Relaxed crystal structures

SmAuIn (P-62m), relaxed in r2SCAN:
{"group": "P-62m", "cell": {"a": 7.748, "c": 4.1}, "sites": [["Sm", "3f", 0.4078, 0, 0], ["Au", "1a", 0, 0, 0], ["Au", "2d", "1/3", "2/3", 0.5], ["In", "3g", 0.7447, 0, 0.5]]}

SmAg4In (F-43m), relaxed in r2SCAN:
{"group": "F-43m", "cell": {"a": 7.874}, "sites": [["Sm", "4a", 0, 0, 0], ["In", "4c", 0.25, 0.25, 0.25], ["Ag", "16e", 0.6249, 0.6249, 0.6249]]}

SmAu4In (F-43m), relaxed in r2SCAN:
{"group": "F-43m", "cell": {"a": 7.896}, "sites": [["Sm", "4a", 0, 0, 0], ["In", "4c", 0.25, 0.25, 0.25], ["Au", "16e", 0.6249, 0.6249, 0.6249]]}

SmAg4In2 (I4/mmm), relaxed in r2SCAN:
{"group": "I4/mmm", "cell": {"a": 7.139, "c": 5.679}, "sites": [["Sm", "2a", 0, 0, 0], ["In", "4d", 0, 0.5, 0.25], ["Ag", "8h", 0.3064, 0.3064, 0]]}

SmAg3In2 (R3m), relaxed in r2SCAN:
{"group": "R3m", "cell": {"a": 5.777, "c": 13.609}, "sites": [["Sm", "3a", 0, 0, 0], ["In", "3a", 0, 0, 0.2478], ["In", "3a", 0, 0, 0.6226], ["Ag", "9b", 0.5002, 0.4998, 0.123]]}

SmAg4In (R3m), relaxed in r2SCAN:
{"group": "R3m", "cell": {"a": 5.59, "c": 13.642}, "sites": [["Sm", "3a", 0, 0, 0], ["Ag", "3a", 0, 0, 0.2531], ["In", "3a", 0, 0, 0.6195], ["Ag", "9b", 0.4995, 0.5005, 0.1216]]}

SmCd4In (F-43m), relaxed in r2SCAN:
{"group": "F-43m", "cell": {"a": 8.342}, "sites": [["Sm", "4a", 0, 0, 0], ["In", "4c", 0.25, 0.25, 0.25], ["Cd", "16e", 0.6254, 0.6254, 0.6254]]}

Sm8Ag31In9 (R3m), relaxed in r2SCAN:
{"group": "R3m", "cell": {"a": 11.163, "c": 27.299}, "sites": [["Sm", "3a", 0, 0, 0], ["Sm", "3a", 0, 0, 0.5004], ["Sm", "9b", 0.5046, 0.4954, 0.0001], ["Sm", "9b", 0.4996, 0.5004, 0.4988], ["In", "3a", 0, 0, 0.1253], ["In", "3a", 0, 0, 0.6235], ["In", "9b", 0.4986, 0.5014, 0.1246], ["In", "9b", 0.4985, 0.5015, 0.6239], ["In", "3a", 0, 0, 0.312], ["Ag", "3a", 0, 0, 0.8119], ["Ag", "9b", 0.5002, 0.4998, 0.3121], ["Ag", "9b", 0.5003, 0.4997, 0.812], ["Ag", "9b", 0.2494, 0.7506, 0.0624], ["Ag", "9b", 0.7501, 0.2499, 0.0626], ["Ag", "18c", 0.2497, -0.0001, 0.062], ["Ag", "9b", 0.25, 0.75, 0.5617], ["Ag", "9b", 0.7505, 0.2495, 0.5615], ["Ag", "18c", 0.2504, -0.0004, 0.562]]}

SmAg4In (P63mc), relaxed in r2SCAN:
{"group": "P6_3mc", "cell": {"a": 5.557, "c": 9.151}, "sites": [["Sm", "2b", "1/3", "2/3", 0.063], ["In", "2b", "1/3", "2/3", 0.432], ["Ag", "2a", 0, 0, -0.0043], ["Ag", "6c", 0.8309, 0.1691, 0.2463]]}

Sm7Ag33In8 (F-43m), relaxed in r2SCAN:
{"group": "F-43m", "cell": {"a": 15.723}, "sites": [["Ag", "4a", 0, 0, 0], ["Sm", "4b", 0.5, 0.5, 0.5], ["Sm", "24g", -0.0002, 0.25, 0.25], ["In", "16e", 0.1211, 0.1211, 0.1211], ["In", "16e", 0.6239, 0.6239, 0.6239], ["Ag", "16e", 0.3123, 0.3123, 0.3123], ["Ag", "16e", 0.8127, 0.8127, 0.8127], ["Ag", "48h", 0.0627, 0.0627, 0.3116], ["Ag", "48h", 0.0615, 0.0615, 0.8147]]}

Sm2Au9In3 (P-4m2), relaxed in r2SCAN:
{"group": "P-4m2", "cell": {"a": 7.145, "c": 5.553}, "sites": [["Sm", "2g", 0, 0.5, 0.7564], ["Au", "1a", 0, 0, 0], ["In", "1b", 0.5, 0.5, 0], ["In", "1c", 0.5, 0.5, 0.5], ["In", "1d", 0, 0, 0.5], ["Au", "8l", 0.3037, 0.804, 0.749]]}

Sm7Ag33In8 (R3m), relaxed in r2SCAN:
{"group": "R3m", "cell": {"a": 11.122, "c": 27.268}, "sites": [["In", "3a", 0, 0, 0], ["Sm", "3a", 0, 0, 0.4827], ["Sm", "9b", 0.5007, 0.4993, -0.0191], ["Sm", "9b", 0.5019, 0.4981, 0.4801], ["Ag", "3a", 0, 0, 0.1108], ["In", "3a", 0, 0, 0.6047], ["In", "9b", 0.4976, 0.5024, 0.106], ["In", "9b", 0.4983, 0.5017, 0.6061], ["Ag", "3a", 0, 0, 0.2932], ["Ag", "3a", 0, 0, 0.7922], ["Ag", "9b", 0.5068, 0.4932, 0.294], ["Ag", "9b", 0.4998, 0.5002, 0.7942], ["Ag", "9b", 0.2498, 0.7502, 0.0434], ["Ag", "9b", 0.7502, 0.2498, 0.0422], ["Ag", "18c", 0.2492, -0.0006, 0.0447], ["Ag", "9b", 0.2505, 0.7495, 0.5422], ["Ag", "9b", 0.7493, 0.2507, 0.5428], ["Ag", "18c", 0.251, -0.0004, 0.545]]}
